Relaxed point defects in Al5Te3Sb3 (P2221)

Each is one defect in a periodic cell, named by the atoms that it adds and removes. Nearby atoms may have rearranged, and its site needn't be the most stable one. Unless it was free, the lattice is the bulk crystal's, which may come from another functional.

Sb in place of one Te atom (Al80Sb49Te47, charge -1), relaxed in r2SCAN+rVV10:
176
Lattice="0 12.2745 -12.1591 0 -12.2745 -12.1591 -17.8937 0 0" pbc="T T T"
Te -2.721 -1.456 -22.87
Te -0.036 1.411 -22.836
Sb -12.067 1.549 -22.765
Te -15.16 -1.438 -22.733
Al -13.613 -3.059 -21.277
Al -1.255 -3.067 -21.276
Al -10.501 0.01 -21.29
Al -4.298 -0.004 -21.282
Al -1.241 3.046 -21.288
Sb -8.941 -4.598 -19.761
Sb -12.051 -1.523 -19.768
Te -17.884 -1.419 -19.765
Te -15.154 1.448 -19.83
Sb -8.946 1.535 -19.757
Sb -5.831 -1.535 -19.748
Te -2.729 1.444 -19.692
Sb -5.834 4.604 -19.748
Al -13.593 -6.137 -18.226
Al -16.634 -3.066 -18.235
Al -10.513 -3.072 -18.242
Al -4.274 -3.072 -18.238
Al -13.596 0.012 -18.247
Al -7.396 -0.002 -18.242
Al -16.619 3.045 -18.246
Al -10.511 3.078 -18.247
Al -4.273 3.067 -18.242
Te -2.719 -1.455 -16.784
Te -2.725 4.689 -16.781
Te -0.004 -4.722 -16.725
Sb -12.052 -4.605 -16.7
Sb -5.83 -4.613 -16.731
Te -15.15 -1.454 -16.656
Sb -8.944 -1.542 -16.721
Te -17.888 1.416 -16.705
Sb -12.045 1.527 -16.712
Sb -5.831 1.528 -16.731
Sb -8.94 4.593 -16.716
Te -15.163 4.686 -16.66
Te -17.891 7.562 -16.724
Sb -12.064 7.658 -16.714
Te -15.165 -7.592 -16.636
Al -13.608 -9.205 -15.164
Al -10.5 -6.147 -15.189
Al -4.293 -6.144 -15.198
Al -13.615 -3.071 -15.186
Al -7.377 -3.071 -15.2
Al -1.248 -3.073 -15.196
Al -10.485 0.005 -15.198
Al -4.298 -0.002 -15.199
Al -13.609 3.068 -15.211
Al -7.373 3.071 -15.198
Al -1.258 3.067 -15.198
Al -10.492 6.136 -15.207
Al -4.303 6.136 -15.196
Sb -8.947 -10.731 -13.674
Sb -5.831 -7.669 -13.664
Sb -12.067 -7.642 -13.672
Te -0.004 -7.568 -13.698
Te -15.146 -4.683 -13.743
Sb -8.945 -4.596 -13.683
Sb -12.042 -1.528 -13.695
Sb -5.834 -1.529 -13.666
Te 0 -1.418 -13.674
Te -15.162 1.451 -13.748
Sb -8.938 1.544 -13.678
Sb -12.057 4.609 -13.696
Sb -5.833 4.608 -13.661
Te 0.001 4.717 -13.677
Te -15.168 7.589 -13.75
Sb -8.949 7.675 -13.68
Sb -5.84 10.74 -13.667
Te -2.718 -4.69 -13.608
Te -2.726 1.452 -13.608
Te -2.726 7.59 -13.613
Al -13.585 -12.241 -12.16
Al -10.534 -9.207 -12.162
Al -4.265 -9.208 -12.159
Al -7.405 -6.142 -12.158
Al -16.616 -3.077 -12.171
Al -10.512 -3.075 -12.151
Al -4.276 -3.071 -12.16
Al -13.586 -0.007 -12.162
Al -7.396 0.002 -12.157
Al -16.631 3.067 -12.161
Al -10.512 3.069 -12.163
Al -4.277 3.07 -12.156
Al -13.59 6.14 -12.161
Al -7.402 6.137 -12.16
Al -16.624 9.212 -12.155
Al -10.513 9.21 -12.162
Al -4.28 9.205 -12.158
Al -16.576 -9.125 -12.08
Al -13.671 -6.209 -12.085
Sb -5.832 -10.746 -10.653
Te -2.712 -7.585 -10.709
Te -0.021 -4.703 -10.65
Sb -12.055 -4.626 -10.657
Sb -5.833 -4.613 -10.653
Te -2.734 -1.439 -10.707
Sb -5.837 1.535 -10.65
Te -2.718 4.687 -10.707
Sb -5.834 7.661 -10.653
Sb -8.955 -7.679 -10.64
Te -15.16 -1.452 -10.568
Sb -8.94 -1.538 -10.643
Te -0.001 1.421 -10.64
Sb -12.054 1.529 -10.629
Sb -8.948 4.597 -10.641
Te -15.166 4.685 -10.572
Te -0.002 7.559 -10.644
Sb -12.057 7.669 -10.625
Sb -8.945 10.733 -10.636
Sb -15.297 -7.478 -10.452
Al -13.69 -9.134 -9.188
Al -7.386 -9.206 -9.123
Al -10.508 -6.135 -9.118
Al -4.294 -6.144 -9.123
Al -13.597 -3.093 -9.137
Al -7.381 -3.073 -9.121
Al -1.259 -3.056 -9.126
Al -10.491 -0.005 -9.12
Al -4.308 0.004 -9.118
Al -13.609 3.069 -9.117
Al -7.384 3.069 -9.12
Al -1.257 3.068 -9.116
Al -10.492 6.137 -9.12
Al -4.299 6.134 -9.121
Al -7.377 9.204 -9.124
Te -15.173 -4.686 -7.668
Te -15.165 1.452 -7.666
Te -15.163 7.591 -7.664
Sb -12.053 -7.694 -7.63
Te -0.044 -7.579 -7.556
Sb -8.944 -4.602 -7.602
Sb -12.061 -1.534 -7.616
Sb -5.837 -1.532 -7.587
Te 0.001 -1.422 -7.591
Sb -8.948 1.54 -7.599
Sb -12.056 4.611 -7.607
Sb -5.836 4.606 -7.593
Te -17.887 4.714 -7.598
Te -2.724 -4.678 -7.537
Te -2.728 1.451 -7.532
Te -2.722 7.583 -7.534
Al -13.578 -6.156 -6.108
Al -7.4 -6.14 -6.082
Al -16.613 -3.064 -6.076
Al -10.514 -3.075 -6.084
Al -4.28 -3.071 -6.079
Al -13.585 0 -6.077
Al -7.404 -0.004 -6.08
Al -16.627 3.069 -6.07
Al -10.513 3.067 -6.073
Al -4.285 3.068 -6.081
Al -7.398 6.134 -6.081
Sb -5.837 -4.611 -4.57
Sb -8.952 -1.541 -4.559
Te -2.727 -1.453 -4.626
Te -0.011 1.411 -4.577
Sb -5.841 1.527 -4.574
Sb -8.944 4.6 -4.558
Te -2.726 4.673 -4.631
Te -15.165 -1.438 -4.479
Sb -12.063 1.536 -4.541
Al -13.606 -3.066 -3.042
Al -7.385 -3.07 -3.042
Al -1.255 -3.069 -3.04
Al -10.496 0.004 -3.036
Al -4.308 -0.004 -3.041
Al -7.382 3.068 -3.037
Al -1.248 3.065 -3.037
Te -15.183 1.464 -1.573
Sb -12.061 -1.523 -1.526
Te -17.889 -1.422 -1.521
Te -2.727 1.44 -1.462
Al -7.402 -0.001 0
